Relaxed structures from a DFT study of SiH3F adsorbed on Mo(111)

They can include metastable forms and reference structures, such as a clean host or a free molecule. Learned potentials proposed many of the starting structures, and made any amorphous part.

A slab (FH3Mo84Si), relaxed in rev-vdW-DF2 with the first 42 atoms held:
89
Lattice="11.7814 0 0 -5.8907 10.203 0 0 0 25" pbc="T T F"
Mo 9.257 0.486 6
Mo 1.683 1.943 6
Mo 5.891 3.401 6
Mo -1.683 4.859 6
Mo 2.525 6.316 6
Mo 6.732 7.774 6
Mo -0.841 9.231 6
Mo 6.732 0.972 6.909
Mo -0.841 2.429 6.909
Mo 3.366 3.887 6.909
Mo 7.574 5.344 6.909
Mo 0 6.802 6.909
Mo 4.208 8.26 6.909
Mo -3.366 9.717 6.909
Mo 0 0 7.818
Mo 4.208 1.458 7.818
Mo 8.415 2.915 7.818
Mo 0.842 4.373 7.818
Mo 5.049 5.83 7.818
Mo -2.525 7.288 7.818
Mo 1.683 8.745 7.818
Mo 9.257 0.486 8.727
Mo 1.683 1.943 8.727
Mo 5.891 3.401 8.727
Mo -1.683 4.859 8.727
Mo 2.525 6.316 8.727
Mo 6.732 7.774 8.727
Mo -0.841 9.231 8.727
Mo 6.732 0.972 9.636
Mo -0.841 2.429 9.636
Mo 3.366 3.887 9.636
Mo 7.574 5.344 9.636
Mo 0 6.802 9.636
Mo 4.208 8.26 9.636
Mo -3.366 9.717 9.636
Mo 0 0 10.545
Mo 4.208 1.458 10.545
Mo 8.415 2.915 10.545
Mo 0.842 4.373 10.545
Mo 5.049 5.83 10.545
Mo -2.525 7.288 10.545
Mo 1.683 8.745 10.545
Mo 9.268 0.483 11.458
Mo 1.679 1.944 11.47
Mo 5.887 3.41 11.46
Mo -1.677 4.864 11.471
Mo 2.526 6.309 11.468
Mo 6.733 7.775 11.476
Mo -0.849 9.225 11.46
Mo 6.725 0.968 12.305
Mo -0.845 2.433 12.405
Mo 3.359 3.876 12.402
Mo 7.577 5.335 12.403
Mo 0.005 6.8 12.403
Mo 4.203 8.25 12.406
Mo -3.369 9.719 12.403
Mo 1.68 8.75 13.25
Mo 4.219 1.452 13.276
Mo 8.407 2.906 13.252
Mo 0.838 4.375 13.309
Mo 5.04 5.83 13.305
Mo -2.534 7.282 13.305
Mo -5.888 10.199 13.306
Mo 9.268 0.481 14.222
Mo 5.873 3.405 14.211
Mo -0.858 9.222 14.212
Mo 1.698 1.935 14.288
Mo -1.703 4.836 14.296
Mo 2.512 6.339 14.296
Mo 6.726 7.766 14.3
Mo 6.741 0.962 14.903
Mo -0.876 2.426 15.034
Mo 3.374 3.844 15.036
Mo 7.569 5.294 15.042
Mo 0.005 6.836 15.037
Mo 4.166 8.27 15.04
Mo -3.334 9.746 15.044
Mo 0.834 4.371 15.746
Mo 5.031 5.827 15.745
Mo -2.532 7.28 15.744
Mo 5.889 10.198 15.747
Mo 8.331 2.89 15.844
Mo 1.618 8.793 15.845
Mo 4.215 1.452 15.851
Si 6.727 0.976 17.356
H 7.325 2.627 17.413
H 0.792 9.421 17.415
H 5.169 1.274 17.64
F 7.292 0.867 18.879

A slab (FH3Mo84Si), relaxed in rev-vdW-DF2 with the first 42 atoms held:
89
Lattice="11.7814 0 0 -5.8907 10.203 0 0 0 25" pbc="T T F"
Mo 9.257 0.486 6
Mo 1.683 1.943 6
Mo 5.891 3.401 6
Mo -1.683 4.859 6
Mo 2.525 6.316 6
Mo 6.732 7.774 6
Mo -0.841 9.231 6
Mo 6.732 0.972 6.909
Mo -0.841 2.429 6.909
Mo 3.366 3.887 6.909
Mo 7.574 5.344 6.909
Mo 0 6.802 6.909
Mo 4.208 8.26 6.909
Mo -3.366 9.717 6.909
Mo 0 0 7.818
Mo 4.208 1.458 7.818
Mo 8.415 2.915 7.818
Mo 0.842 4.373 7.818
Mo 5.049 5.83 7.818
Mo -2.525 7.288 7.818
Mo 1.683 8.745 7.818
Mo 9.257 0.486 8.727
Mo 1.683 1.943 8.727
Mo 5.891 3.401 8.727
Mo -1.683 4.859 8.727
Mo 2.525 6.316 8.727
Mo 6.732 7.774 8.727
Mo -0.841 9.231 8.727
Mo 6.732 0.972 9.636
Mo -0.841 2.429 9.636
Mo 3.366 3.887 9.636
Mo 7.574 5.344 9.636
Mo 0 6.802 9.636
Mo 4.208 8.26 9.636
Mo -3.366 9.717 9.636
Mo 0 0 10.545
Mo 4.208 1.458 10.545
Mo 8.415 2.915 10.545
Mo 0.842 4.373 10.545
Mo 5.049 5.83 10.545
Mo -2.525 7.288 10.545
Mo 1.683 8.745 10.545
Mo 9.257 0.487 11.469
Mo 1.679 1.945 11.467
Mo 5.889 3.402 11.454
Mo -1.68 4.859 11.48
Mo 2.525 6.316 11.465
Mo 6.737 7.777 11.467
Mo -0.841 9.228 11.467
Mo 6.733 0.964 12.4
Mo -0.839 2.427 12.399
Mo 3.361 3.882 12.394
Mo 7.567 5.346 12.392
Mo 0 6.798 12.402
Mo 4.205 8.26 12.396
Mo -3.367 9.709 12.399
Mo -0.002 0.003 13.297
Mo 4.21 1.45 13.271
Mo 8.405 2.912 13.273
Mo 0.847 4.368 13.297
Mo 5.044 5.837 13.281
Mo -2.536 7.281 13.296
Mo 1.681 8.75 13.295
Mo 5.883 3.395 14.181
Mo 9.26 0.507 14.29
Mo 1.705 1.921 14.283
Mo -1.671 4.834 14.3
Mo 2.539 6.323 14.279
Mo 6.707 7.773 14.29
Mo -0.868 9.232 14.283
Mo 6.741 0.927 15.037
Mo -0.829 2.419 15.027
Mo 3.342 3.887 15.029
Mo 7.545 5.366 15.036
Mo 0.01 6.801 15.014
Mo 4.202 8.263 15.027
Mo -3.369 9.709 15.033
Mo -2.515 7.289 15.747
Mo 11.78 0.001 15.751
Mo 4.207 1.45 15.828
Mo 8.405 2.925 15.829
Mo 0.87 4.36 15.757
Mo 5.012 5.867 15.795
Mo 1.676 8.734 15.756
H -2.694 4.937 16.113
Si 5.931 3.244 16.643
H 5.009 2.154 17.443
H 7.337 2.951 17.433
F 5.498 4.533 17.699

A slab (FH3Mo84Si), relaxed in rev-vdW-DF2 with the first 42 atoms held:
89
Lattice="11.7814 0 0 -5.8907 10.203 0 0 0 25" pbc="T T F"
Mo 9.257 0.486 6
Mo 1.683 1.943 6
Mo 5.891 3.401 6
Mo -1.683 4.859 6
Mo 2.525 6.316 6
Mo 6.732 7.774 6
Mo -0.841 9.231 6
Mo 6.732 0.972 6.909
Mo -0.841 2.429 6.909
Mo 3.366 3.887 6.909
Mo 7.574 5.344 6.909
Mo 0 6.802 6.909
Mo 4.208 8.26 6.909
Mo -3.366 9.717 6.909
Mo 0 0 7.818
Mo 4.208 1.458 7.818
Mo 8.415 2.915 7.818
Mo 0.842 4.373 7.818
Mo 5.049 5.83 7.818
Mo -2.525 7.288 7.818
Mo 1.683 8.745 7.818
Mo 9.257 0.486 8.727
Mo 1.683 1.943 8.727
Mo 5.891 3.401 8.727
Mo -1.683 4.859 8.727
Mo 2.525 6.316 8.727
Mo 6.732 7.774 8.727
Mo -0.841 9.231 8.727
Mo 6.732 0.972 9.636
Mo -0.841 2.429 9.636
Mo 3.366 3.887 9.636
Mo 7.574 5.344 9.636
Mo 0 6.802 9.636
Mo 4.208 8.26 9.636
Mo -3.366 9.717 9.636
Mo 0 0 10.545
Mo 4.208 1.458 10.545
Mo 8.415 2.915 10.545
Mo 0.842 4.373 10.545
Mo 5.049 5.83 10.545
Mo -2.525 7.288 10.545
Mo 1.683 8.745 10.545
Mo 9.254 0.48 11.461
Mo 1.69 1.94 11.459
Mo 5.883 3.402 11.466
Mo -1.686 4.867 11.459
Mo 2.531 6.322 11.466
Mo 6.732 7.772 11.47
Mo -0.841 9.232 11.475
Mo -0.84 2.418 12.318
Mo 6.732 0.973 12.402
Mo 3.36 3.886 12.4
Mo 7.57 5.335 12.404
Mo 0.001 6.794 12.404
Mo 4.213 8.256 12.403
Mo -3.37 9.709 12.404
Mo 8.413 2.913 13.245
Mo 0.835 4.37 13.242
Mo 11.773 0.011 13.281
Mo 4.207 1.457 13.303
Mo 5.045 5.83 13.303
Mo -2.53 7.289 13.304
Mo 1.676 8.741 13.301
Mo 9.246 0.474 14.231
Mo 1.683 1.939 14.228
Mo -1.695 4.858 14.246
Mo 5.903 3.4 14.294
Mo 2.496 6.295 14.289
Mo 6.718 7.796 14.291
Mo -0.844 9.233 14.302
Mo -0.855 2.443 14.933
Mo 6.753 0.989 15.043
Mo 3.329 3.883 15.034
Mo 7.58 5.322 15.034
Mo -0.001 6.761 15.038
Mo 4.217 8.281 15.028
Mo -3.409 9.728 15.035
Mo 4.202 1.456 15.744
Mo 5.037 5.829 15.741
Mo -2.536 7.286 15.742
Mo 1.681 8.725 15.743
Mo 11.766 0.017 15.82
Mo 8.428 2.864 15.84
Mo 0.834 4.317 15.837
Si -1.002 2.72 17.417
H 9.043 2.184 17.451
H 0.629 3.453 17.478
F -0.441 1.173 17.887
H -1.277 3.424 18.705
